Relaxed structures: Pm-3m ZrRu(110) on Pmc21 AlGaN2(010) [wurtzite (10-10)]

6 cells of ZrRu(110) on 6 of AlGaN2(010), with [1-10] along [100]; the film is strained by +4.2% and +2.4% in the plane and −2.9% along its normal. The learned potential PET-MAD placed the film on the substrate, for up to three pairs of terminations. DFT then relaxed up to 6 Å on each side of the interface, with the rest of the substrate held and the rest of the film rigid, and the same atoms of each slab alone.

The interface (48 Al, 48 Ga, 96 N, 30 Ru and 30 Zr atoms), relaxed in r2SCAN+rVV10:
252
Lattice="9.4244 0 0 0 10.1755 0 0 0 44.8" pbc="T T F"
N 0 1.965 6.932
N 3.142 1.965 6.932
N 6.283 1.965 6.932
N 0 7.053 6.932
N 3.142 7.053 6.932
N 6.283 7.053 6.932
Ga 0 0.17 7.146
Ga 3.141 0.17 7.146
Ga 6.282 0.17 7.146
Ga 0 5.258 7.146
Ga 3.141 5.258 7.146
Ga 6.282 5.258 7.146
Al 1.572 2.531 7.695
Al 4.713 2.531 7.695
Al 7.855 2.531 7.695
Al 1.572 7.619 7.695
Al 4.713 7.619 7.695
Al 7.855 7.619 7.695
N 1.571 4.422 7.801
N 4.713 4.422 7.801
N 7.854 4.422 7.801
N 1.571 9.51 7.801
N 4.713 9.51 7.801
N 7.854 9.51 7.801
N 1.57 1.895 9.536
N 4.712 1.895 9.536
N 7.853 1.895 9.536
N 1.57 6.983 9.536
N 4.712 6.983 9.536
N 7.853 6.983 9.536
Al 1.571 0.012 9.62
Al 4.712 0.012 9.62
Al 7.854 0.012 9.62
Al 1.571 5.1 9.62
Al 4.712 5.1 9.62
Al 7.854 5.1 9.62
N 0 4.499 10.446
N 3.141 4.499 10.446
N 6.282 4.499 10.446
N 0 9.587 10.446
N 3.141 9.587 10.446
N 6.282 9.587 10.446
Ga 0 2.53 10.464
Ga 3.141 2.53 10.464
Ga 6.282 2.53 10.464
Ga 0 7.618 10.464
Ga 3.141 7.618 10.464
Ga 6.282 7.618 10.464
Ga 0 0.002 12.304
Ga 3.141 0.002 12.304
Ga 6.283 0.002 12.304
N 0 1.963 12.333
N 3.141 1.963 12.333
N 6.283 1.963 12.333
Ga 0 5.09 12.304
Ga 3.141 5.09 12.304
Ga 6.283 5.09 12.304
N 0 7.051 12.333
N 3.141 7.051 12.333
N 6.283 7.051 12.333
Al 1.571 2.544 13.205
Al 4.712 2.544 13.205
Al 7.854 2.544 13.205
N 1.571 4.433 13.242
N 4.712 4.433 13.242
N 7.854 4.433 13.242
Al 1.571 7.632 13.205
Al 4.712 7.632 13.205
Al 7.854 7.632 13.205
N 1.571 9.52 13.242
N 4.712 9.52 13.242
N 7.854 9.52 13.242
Al 1.571 0 15.007
Al 4.712 0 15.007
Al 7.854 0 15.007
N 1.571 1.889 14.97
N 4.712 1.889 14.97
N 7.854 1.889 14.97
Al 1.571 5.088 15.007
Al 4.712 5.088 15.007
Al 7.854 5.088 15.007
N 1.571 6.976 14.97
N 4.712 6.976 14.97
N 7.854 6.976 14.97
Ga 0 2.546 15.908
Ga 3.141 2.546 15.908
Ga 6.283 2.546 15.908
N 0 4.507 15.879
N 3.141 4.507 15.879
N 6.283 4.507 15.879
Ga 0 7.634 15.908
Ga 3.141 7.634 15.908
Ga 6.283 7.634 15.908
N 0 9.595 15.879
N 3.141 9.595 15.879
N 6.283 9.595 15.879
Ga 0 0.002 17.739
Ga 3.141 0.002 17.739
Ga 6.283 0.002 17.739
Ga 0 5.09 17.739
Ga 3.141 5.09 17.739
Ga 6.283 5.09 17.739
N 0 1.963 17.768
N 3.141 1.963 17.768
N 6.283 1.963 17.768
N 0 7.051 17.768
N 3.141 7.051 17.768
N 6.283 7.051 17.768
Al 1.571 2.544 18.64
Al 4.712 2.544 18.64
Al 7.854 2.544 18.64
Al 1.571 7.632 18.64
Al 4.712 7.632 18.64
Al 7.854 7.632 18.64
N 1.571 4.433 18.677
N 4.712 4.433 18.677
N 7.854 4.433 18.677
N 1.571 9.52 18.677
N 4.712 9.52 18.677
N 7.854 9.52 18.677
Al 1.571 0 20.442
Al 4.712 0 20.442
Al 7.854 0 20.442
N 1.571 1.889 20.405
N 4.712 1.889 20.405
N 7.854 1.889 20.405
Al 1.571 5.088 20.442
Al 4.712 5.088 20.442
Al 7.854 5.088 20.442
N 1.571 6.976 20.405
N 4.712 6.976 20.405
N 7.854 6.976 20.405
Ga 0 2.546 21.343
Ga 3.141 2.546 21.343
Ga 6.283 2.546 21.343
N 0 4.507 21.314
N 3.141 4.507 21.314
N 6.283 4.507 21.314
Ga 0 7.634 21.343
Ga 3.141 7.634 21.343
Ga 6.283 7.634 21.343
N 0 9.595 21.314
N 3.141 9.595 21.314
N 6.283 9.595 21.314
Ga 3.142 0.003 23.147
Ga 0.006 0.003 23.16
Ga 6.278 0.003 23.16
N 0.015 1.967 23.173
N 3.142 1.971 23.196
N 6.269 1.967 23.174
Ga 3.142 5.082 23.211
Ga 6.285 5.09 23.193
Ga 9.423 5.09 23.193
N 0.015 7.038 23.187
N 3.142 7.034 23.239
N 6.269 7.038 23.187
Al 7.854 2.579 23.976
Al 7.854 7.612 24.012
Al 1.571 2.564 24.067
Al 4.713 2.564 24.067
Al 1.559 7.608 24.104
Al 4.725 7.607 24.104
N 1.584 9.499 24.07
N 4.7 9.499 24.071
N 7.854 9.494 24.052
N 4.729 4.45 24.174
N 1.555 4.45 24.174
N 7.854 4.45 24.17
N 7.854 1.851 25.639
N 7.855 6.952 25.747
Al 7.855 0.001 25.793
N 1.576 1.884 25.804
N 4.708 1.884 25.804
Al 1.637 10.172 25.808
Al 4.647 10.172 25.809
N 1.494 6.947 25.931
N 4.791 6.947 25.93
Al 1.539 5.045 25.997
Al 4.745 5.045 25.997
Al 7.854 5.053 26.007
N 0.037 9.713 26.647
N 6.248 9.713 26.647
Ga 6.396 2.28 26.749
Ga 9.312 2.281 26.749
N 3.142 9.526 26.747
Ga 3.142 2.498 26.837
N 3.142 4.482 26.81
Ga 3.143 7.572 26.76
Ga 6.435 7.762 26.783
Ga 9.275 7.762 26.784
N 6.299 4.434 27.005
N 9.411 4.434 27.005
Zr 0.621 10.161 28.692
Zr 5.669 10.161 28.694
Zr 0.829 3.482 28.908
Zr 5.462 3.482 28.909
Ru 7.857 4.926 28.918
Ru 3.145 5.014 28.946
Ru 7.857 1.793 29.04
Zr 1.051 6.776 29.009
Zr 5.238 6.776 29.01
Ru 7.856 8.121 29.024
Ru 3.144 8.705 28.956
Ru 3.147 1.759 29.224
Zr 7.858 3.349 31.126
Zr 7.857 6.72 31.07
Ru 0.816 8.472 31.133
Ru 5.474 8.472 31.133
Zr 7.858 10.139 31.087
Zr 3.145 0.025 31.154
Ru 0.755 1.667 31.177
Ru 5.536 1.666 31.177
Zr 3.145 3.36 31.198
Ru 0.807 5.074 31.152
Ru 5.483 5.074 31.153
Zr 3.145 6.816 31.261
Ru 3.145 1.68 33.384
Ru 7.857 1.68 33.384
Zr 0.789 3.376 33.384
Zr 5.501 3.376 33.384
Ru 3.145 5.072 33.384
Ru 7.857 5.072 33.384
Zr 0.789 6.767 33.384
Zr 5.501 6.767 33.384
Ru 3.145 8.463 33.384
Ru 7.857 8.463 33.384
Zr 0.789 10.159 33.384
Zr 5.501 10.159 33.384
Ru 0.787 1.678 35.646
Ru 5.499 1.678 35.646
Ru 0.787 5.07 35.646
Ru 5.499 5.07 35.646
Ru 0.787 8.462 35.646
Ru 5.499 8.462 35.646
Zr 3.146 3.378 35.654
Zr 7.858 3.378 35.654
Zr 3.146 6.77 35.654
Zr 7.858 6.77 35.654
Zr 3.146 10.162 35.654
Zr 7.858 10.162 35.654
Ru 3.142 1.681 37.676
Ru 7.855 1.681 37.676
Ru 3.142 5.072 37.676
Ru 7.855 5.072 37.676
Ru 3.142 8.464 37.676
Ru 7.855 8.464 37.676
Zr 0.787 3.377 37.87
Zr 5.499 3.377 37.87
Zr 0.787 6.769 37.87
Zr 5.499 6.769 37.87
Zr 0.787 10.161 37.87
Zr 5.499 10.161 37.87

The strained slab of Pm-3m ZrRu(110) alone (30 Ru and 30 Zr atoms), relaxed in r2SCAN+rVV10:
60
Lattice="9.4244 0 0 0 10.1755 0 0 0 22.4" pbc="T T F"
Zr 0.743 3.373 6.739
Zr 5.463 3.372 6.738
Zr 0.747 6.766 6.738
Zr 5.46 6.762 6.738
Zr 0.748 10.155 6.737
Zr 5.458 10.157 6.739
Ru 3.265 1.678 6.936
Ru 7.972 1.679 6.936
Ru 3.264 5.07 6.935
Ru 7.97 5.071 6.936
Ru 3.258 8.461 6.936
Ru 7.978 8.463 6.935
Ru 0.799 1.679 8.982
Ru 5.511 1.678 8.983
Zr 3.145 3.375 8.958
Zr 7.857 3.375 8.96
Ru 0.799 5.071 8.982
Ru 5.511 5.071 8.983
Zr 3.145 6.767 8.959
Zr 7.857 6.767 8.959
Ru 0.799 8.462 8.983
Ru 5.511 8.462 8.982
Zr 3.145 10.158 8.959
Zr 7.857 10.159 8.959
Ru 3.15 1.679 11.205
Ru 7.862 1.679 11.205
Zr 0.793 3.375 11.205
Zr 5.506 3.375 11.205
Ru 3.15 5.071 11.205
Ru 7.862 5.071 11.205
Zr 0.793 6.766 11.205
Zr 5.506 6.766 11.205
Ru 3.15 8.462 11.205
Ru 7.862 8.462 11.205
Zr 0.793 10.158 11.205
Zr 5.506 10.158 11.205
Ru 0.791 1.677 13.467
Ru 5.504 1.677 13.467
Zr 3.15 3.377 13.475
Zr 7.862 3.377 13.475
Ru 0.791 5.069 13.467
Ru 5.504 5.069 13.467
Zr 3.15 6.769 13.475
Zr 7.862 6.769 13.475
Ru 0.791 8.461 13.467
Ru 5.504 8.461 13.467
Zr 3.15 10.161 13.475
Zr 7.862 10.161 13.475
Ru 3.147 1.68 15.497
Ru 7.859 1.68 15.497
Ru 3.147 5.071 15.497
Ru 7.859 5.071 15.497
Ru 3.147 8.463 15.497
Ru 7.859 8.463 15.497
Zr 0.791 3.377 15.691
Zr 5.504 3.377 15.691
Zr 0.791 6.768 15.691
Zr 5.504 6.768 15.691
Zr 0.791 10.16 15.691
Zr 5.504 10.16 15.691
